Relaxed structures from a DFT study of SiClOH adsorbed on Mo/Si-terminated tetragonal MoSi2(110)

They can include metastable forms and reference structures, such as a clean host or a free molecule. Learned potentials proposed many of the starting structures, and made any amorphous part.

A slab (ClHMo28OSi57), relaxed in rev-vdW-DF2 with the first 42 atoms held:
88
Lattice="12.0174 0 0 -6.0044 10.4182 0 0 0 25" pbc="T T F"
Si 10.746 0.245 6
Mo 8.155 0.744 6
Si 5.564 1.243 6
Si 3.021 1.733 6
Mo 0.43 2.232 6
Si 9.857 2.732 6
Si 7.314 3.222 6
Mo 4.723 3.721 6
Si 2.132 4.22 6
Si -0.411 4.71 6
Mo -3.002 5.209 6
Si 6.424 5.708 6
Si 3.881 6.198 6
Mo 1.29 6.697 6
Si -1.301 7.197 6
Si -3.844 7.686 6
Mo 5.583 8.186 6
Si 2.992 8.685 6
Si 0.449 9.175 6
Mo -2.142 9.674 6
Si -4.733 10.173 6
Mo 0 0 8.274
Si 9.426 0.499 8.274
Si 6.884 0.989 8.274
Mo 4.293 1.488 8.274
Si 1.702 1.988 8.274
Si -0.841 2.477 8.274
Mo 8.585 2.977 8.274
Si 5.994 3.476 8.274
Si 3.451 3.966 8.274
Mo 0.86 4.465 8.274
Si -1.731 4.964 8.274
Si 7.744 5.454 8.274
Mo 5.153 5.953 8.274
Si 2.562 6.452 8.274
Si 0.019 6.942 8.274
Mo -2.572 7.441 8.274
Si 6.854 7.941 8.274
Si 4.312 8.431 8.274
Mo 1.721 8.93 8.274
Si -0.871 9.429 8.274
Si -3.413 9.919 8.274
Mo 8.155 0.746 10.515
Mo 0.431 2.233 10.512
Mo 4.722 3.719 10.516
Mo -2.999 5.221 10.541
Mo 1.297 6.696 10.514
Mo 5.576 8.188 10.514
Mo -2.145 9.663 10.536
Si 10.745 0.247 10.568
Si 5.564 1.242 10.571
Si 3.021 1.731 10.569
Si 9.858 2.733 10.568
Si 7.312 3.222 10.57
Si 2.134 4.217 10.568
Si -0.406 4.71 10.569
Si 6.42 5.709 10.57
Si 3.88 6.197 10.57
Si -1.282 7.194 10.553
Si -3.861 7.69 10.552
Si 2.991 8.687 10.568
Si 0.451 9.176 10.575
Si -4.734 10.174 10.576
Mo 12.012 0.006 12.725
Mo 4.29 1.481 12.723
Mo 8.588 2.983 12.722
Mo 0.865 4.465 12.722
Mo 5.153 5.952 12.723
Mo -2.574 7.435 12.742
Mo 1.721 8.932 12.724
Si 9.399 0.504 12.822
Si 6.915 0.988 12.826
Si 1.676 1.988 12.819
Si -0.813 2.473 12.821
Si 5.959 3.472 12.83
Si 3.477 3.964 12.823
Si -1.735 4.942 12.834
Si 7.742 5.426 12.826
Si 2.537 6.459 12.828
Si 0.052 6.939 12.83
Si 6.82 7.95 12.825
Si 4.331 8.426 12.823
Si -0.895 9.435 12.851
Si -3.39 9.917 12.855
Si -2.675 6.962 15.078
H 7.229 7.197 15.771
O -3.93 6.933 16.153
Cl -1.154 6.284 16.327

A slab (ClHMo28OSi57), relaxed in rev-vdW-DF2 with the first 42 atoms held:
88
Lattice="12.0174 0 0 -6.0044 10.4182 0 0 0 25" pbc="T T F"
Si 10.746 0.245 6
Mo 8.155 0.744 6
Si 5.564 1.243 6
Si 3.021 1.733 6
Mo 0.43 2.232 6
Si 9.857 2.732 6
Si 7.314 3.222 6
Mo 4.723 3.721 6
Si 2.132 4.22 6
Si -0.411 4.71 6
Mo -3.002 5.209 6
Si 6.424 5.708 6
Si 3.881 6.198 6
Mo 1.29 6.697 6
Si -1.301 7.197 6
Si -3.844 7.686 6
Mo 5.583 8.186 6
Si 2.992 8.685 6
Si 0.449 9.175 6
Mo -2.142 9.674 6
Si -4.733 10.173 6
Mo 0 0 8.274
Si 9.426 0.499 8.274
Si 6.884 0.989 8.274
Mo 4.293 1.488 8.274
Si 1.702 1.988 8.274
Si -0.841 2.477 8.274
Mo 8.585 2.977 8.274
Si 5.994 3.476 8.274
Si 3.451 3.966 8.274
Mo 0.86 4.465 8.274
Si -1.731 4.964 8.274
Si 7.744 5.454 8.274
Mo 5.153 5.953 8.274
Si 2.562 6.452 8.274
Si 0.019 6.942 8.274
Mo -2.572 7.441 8.274
Si 6.854 7.941 8.274
Si 4.312 8.431 8.274
Mo 1.721 8.93 8.274
Si -0.871 9.429 8.274
Si -3.413 9.919 8.274
Mo 8.158 0.757 10.544
Mo 0.437 2.232 10.513
Mo 4.716 3.723 10.513
Mo 9.012 5.197 10.537
Mo 1.29 6.699 10.514
Mo 5.584 8.186 10.513
Mo -2.143 9.673 10.515
Si 10.751 0.245 10.569
Si 5.559 1.245 10.568
Si 3.019 1.732 10.569
Si 9.875 2.729 10.552
Si 7.295 3.225 10.553
Si 2.132 4.223 10.568
Si -0.409 4.712 10.575
Si 6.423 5.709 10.576
Si 3.881 6.2 10.568
Si -1.301 7.195 10.57
Si -3.843 7.684 10.569
Si 2.993 8.685 10.568
Si 0.447 9.175 10.57
Si -4.731 10.17 10.568
Mo 0.005 0 12.721
Mo 4.291 1.488 12.721
Mo 8.584 2.97 12.744
Mo 0.863 4.469 12.723
Mo 5.148 5.957 12.725
Mo -2.575 7.434 12.723
Mo 1.722 8.936 12.722
Si 9.422 0.471 12.834
Si 6.875 0.963 12.824
Si 1.678 1.994 12.827
Si -0.805 2.475 12.827
Si 5.962 3.484 12.833
Si 3.476 3.96 12.823
Si 2.535 6.459 12.821
Si 0.051 6.941 12.826
Si 6.83 7.942 12.818
Si 4.341 8.424 12.822
Si -0.907 9.423 12.829
Si -3.388 9.916 12.824
Si -1.754 4.972 12.852
Si 7.767 5.45 12.857
Si 8.499 2.409 15.048
O 7.188 2.305 16.049
Cl 10.055 1.719 16.302
H 7.338 1.969 16.949

A slab (ClHMo28OSi57), relaxed in rev-vdW-DF2 with the first 42 atoms held:
88
Lattice="12.0174 0 0 -6.0044 10.4182 0 0 0 25" pbc="T T F"
Si 10.746 0.245 6
Mo 8.155 0.744 6
Si 5.564 1.243 6
Si 3.021 1.733 6
Mo 0.43 2.232 6
Si 9.857 2.732 6
Si 7.314 3.222 6
Mo 4.723 3.721 6
Si 2.132 4.22 6
Si -0.411 4.71 6
Mo -3.002 5.209 6
Si 6.424 5.708 6
Si 3.881 6.198 6
Mo 1.29 6.697 6
Si -1.301 7.197 6
Si -3.844 7.686 6
Mo 5.583 8.186 6
Si 2.992 8.685 6
Si 0.449 9.175 6
Mo -2.142 9.674 6
Si -4.733 10.173 6
Mo 0 0 8.274
Si 9.426 0.499 8.274
Si 6.884 0.989 8.274
Mo 4.293 1.488 8.274
Si 1.702 1.988 8.274
Si -0.841 2.477 8.274
Mo 8.585 2.977 8.274
Si 5.994 3.476 8.274
Si 3.451 3.966 8.274
Mo 0.86 4.465 8.274
Si -1.731 4.964 8.274
Si 7.744 5.454 8.274
Mo 5.153 5.953 8.274
Si 2.562 6.452 8.274
Si 0.019 6.942 8.274
Mo -2.572 7.441 8.274
Si 6.854 7.941 8.274
Si 4.312 8.431 8.274
Mo 1.721 8.93 8.274
Si -0.871 9.429 8.274
Si -3.413 9.919 8.274
Mo 0.432 2.253 10.532
Mo 4.725 3.722 10.514
Mo -3 5.209 10.523
Si 3.909 6.195 10.523
Mo 1.287 6.704 10.52
Si -1.327 7.207 10.527
Mo 5.587 8.188 10.512
Mo -2.149 9.681 10.511
Si 10.746 0.252 10.578
Mo 8.15 0.713 10.553
Si 5.566 1.244 10.581
Si 3.019 1.74 10.57
Si 9.855 2.727 10.58
Si 7.317 3.212 10.579
Si 2.135 4.218 10.58
Si -0.415 4.707 10.584
Si 6.439 5.703 10.565
Si -3.855 7.692 10.565
Si 3.004 8.676 10.559
Si 0.432 9.174 10.569
Si -4.735 10.183 10.568
Mo -0.001 0.013 12.72
Mo 4.29 1.499 12.723
Mo 8.583 2.958 12.734
Mo 5.171 5.967 12.701
Si 2.664 6.438 12.679
Si -0.08 6.933 12.689
Mo -2.578 7.462 12.705
Si 1.677 1.998 12.841
Si -0.804 2.484 12.844
Si 5.971 3.484 12.834
Si 3.497 3.959 12.834
Mo 0.883 4.521 12.777
Si 7.786 5.45 12.845
Si 6.828 7.952 12.831
Si 4.37 8.434 12.844
Mo 1.704 8.821 12.801
Si -0.931 9.46 12.845
Si -3.409 9.928 12.825
Si 9.384 0.476 12.881
Si 6.916 0.96 12.886
Si -1.781 4.955 12.856
Si 1.206 7.738 14.89
Cl 1.145 5.531 15.305
O 0.425 8.107 16.303
H 0.317 9.064 16.448

A slab (ClHMo28OSi57), relaxed in rev-vdW-DF2 with the first 42 atoms held:
88
Lattice="12.0174 0 0 -6.0044 10.4182 0 0 0 25" pbc="T T F"
Si 10.746 0.245 6
Mo 8.155 0.744 6
Si 5.564 1.243 6
Si 3.021 1.733 6
Mo 0.43 2.232 6
Si 9.857 2.732 6
Si 7.314 3.222 6
Mo 4.723 3.721 6
Si 2.132 4.22 6
Si -0.411 4.71 6
Mo -3.002 5.209 6
Si 6.424 5.708 6
Si 3.881 6.198 6
Mo 1.29 6.697 6
Si -1.301 7.197 6
Si -3.844 7.686 6
Mo 5.583 8.186 6
Si 2.992 8.685 6
Si 0.449 9.175 6
Mo -2.142 9.674 6
Si -4.733 10.173 6
Mo 0 0 8.274
Si 9.426 0.499 8.274
Si 6.884 0.989 8.274
Mo 4.293 1.488 8.274
Si 1.702 1.988 8.274
Si -0.841 2.477 8.274
Mo 8.585 2.977 8.274
Si 5.994 3.476 8.274
Si 3.451 3.966 8.274
Mo 0.86 4.465 8.274
Si -1.731 4.964 8.274
Si 7.744 5.454 8.274
Mo 5.153 5.953 8.274
Si 2.562 6.452 8.274
Si 0.019 6.942 8.274
Mo -2.572 7.441 8.274
Si 6.854 7.941 8.274
Si 4.312 8.431 8.274
Mo 1.721 8.93 8.274
Si -0.871 9.429 8.274
Si -3.413 9.919 8.274
Mo 8.155 0.746 10.516
Mo 0.43 2.233 10.512
Mo 4.722 3.718 10.515
Mo -2.999 5.22 10.538
Mo 1.297 6.695 10.513
Si -3.861 7.689 10.55
Mo 5.576 8.187 10.515
Mo -2.144 9.663 10.538
Si 10.745 0.247 10.569
Si 5.565 1.242 10.57
Si 3.021 1.731 10.569
Si 9.857 2.734 10.568
Si 7.313 3.223 10.57
Si 2.133 4.217 10.568
Si -0.409 4.71 10.574
Si 6.421 5.707 10.574
Si 3.881 6.196 10.57
Si -1.282 7.193 10.551
Si 2.991 8.687 10.568
Si 0.452 9.175 10.573
Si -4.735 10.174 10.574
Mo 12.013 0.004 12.725
Mo 4.29 1.48 12.723
Mo 8.588 2.985 12.722
Mo 0.865 4.463 12.724
Mo 5.151 5.95 12.724
Mo -2.573 7.441 12.74
Mo 1.721 8.931 12.723
Si 9.4 0.504 12.825
Si 6.917 0.991 12.828
Si 1.674 1.989 12.819
Si -0.815 2.475 12.818
Si 5.96 3.474 12.829
Si 3.477 3.961 12.822
Si -1.745 4.956 12.849
Si 7.756 5.437 12.84
Si 2.537 6.457 12.827
Si 0.052 6.936 12.829
Si 6.82 7.947 12.823
Si 4.331 8.425 12.825
Si -0.883 9.442 12.843
Si -3.398 9.928 12.848
Si -2.567 7.439 15.119
H 7.364 7.765 15.852
O -3.767 7.627 16.236
Cl -0.947 7.183 16.396

A slab (ClHMo28OSi57), relaxed in rev-vdW-DF2 with the first 42 atoms held:
88
Lattice="12.0174 0 0 -6.0044 10.4182 0 0 0 25" pbc="T T F"
Si 10.746 0.245 6
Mo 8.155 0.744 6
Si 5.564 1.243 6
Si 3.021 1.733 6
Mo 0.43 2.232 6
Si 9.857 2.732 6
Si 7.314 3.222 6
Mo 4.723 3.721 6
Si 2.132 4.22 6
Si -0.411 4.71 6
Mo -3.002 5.209 6
Si 6.424 5.708 6
Si 3.881 6.198 6
Mo 1.29 6.697 6
Si -1.301 7.197 6
Si -3.844 7.686 6
Mo 5.583 8.186 6
Si 2.992 8.685 6
Si 0.449 9.175 6
Mo -2.142 9.674 6
Si -4.733 10.173 6
Mo 0 0 8.274
Si 9.426 0.499 8.274
Si 6.884 0.989 8.274
Mo 4.293 1.488 8.274
Si 1.702 1.988 8.274
Si -0.841 2.477 8.274
Mo 8.585 2.977 8.274
Si 5.994 3.476 8.274
Si 3.451 3.966 8.274
Mo 0.86 4.465 8.274
Si -1.731 4.964 8.274
Si 7.744 5.454 8.274
Mo 5.153 5.953 8.274
Si 2.562 6.452 8.274
Si 0.019 6.942 8.274
Mo -2.572 7.441 8.274
Si 6.854 7.941 8.274
Si 4.312 8.431 8.274
Mo 1.721 8.93 8.274
Si -0.871 9.429 8.274
Si -3.413 9.919 8.274
Mo 8.159 0.739 10.512
Mo 0.423 2.228 10.512
Si 7.341 3.215 10.524
Mo 4.718 3.715 10.52
Si 2.103 4.219 10.526
Mo -3.002 5.21 10.518
Mo 1.29 6.696 10.518
Mo 5.581 8.164 10.531
Si 10.746 0.233 10.566
Si 5.579 1.248 10.559
Si 3.006 1.74 10.569
Si 9.868 2.727 10.565
Si -0.425 4.714 10.565
Si 6.429 5.711 10.581
Si 3.878 6.199 10.584
Si -1.303 7.206 10.577
Si -3.84 7.692 10.577
Si 2.994 8.679 10.574
Si 0.449 9.173 10.581
Mo -2.137 9.705 10.552
Si -4.733 10.167 10.579
Mo 8.594 2.962 12.703
Si 6.09 3.45 12.679
Si 3.358 4.016 12.69
Mo 0.843 4.448 12.702
Mo -2.566 7.461 12.732
Mo 1.72 8.924 12.728
Mo 6.007 10.399 12.718
Si 9.419 0.492 12.823
Si 6.941 0.972 12.842
Mo 4.318 1.595 12.802
Si -0.818 2.462 12.834
Si -1.769 4.973 12.841
Si 7.796 5.464 12.839
Mo 5.155 5.891 12.777
Si 2.514 6.464 12.849
Si 0.037 6.925 12.835
Si 6.825 7.94 12.844
Si 4.341 8.409 12.845
Si 1.635 1.974 12.851
Si -0.899 9.467 12.878
Si -3.373 9.934 12.885
Si 4.244 2.79 14.888
Cl 5.021 4.859 15.303
O 3.386 2.741 16.304
H 2.931 1.893 16.453
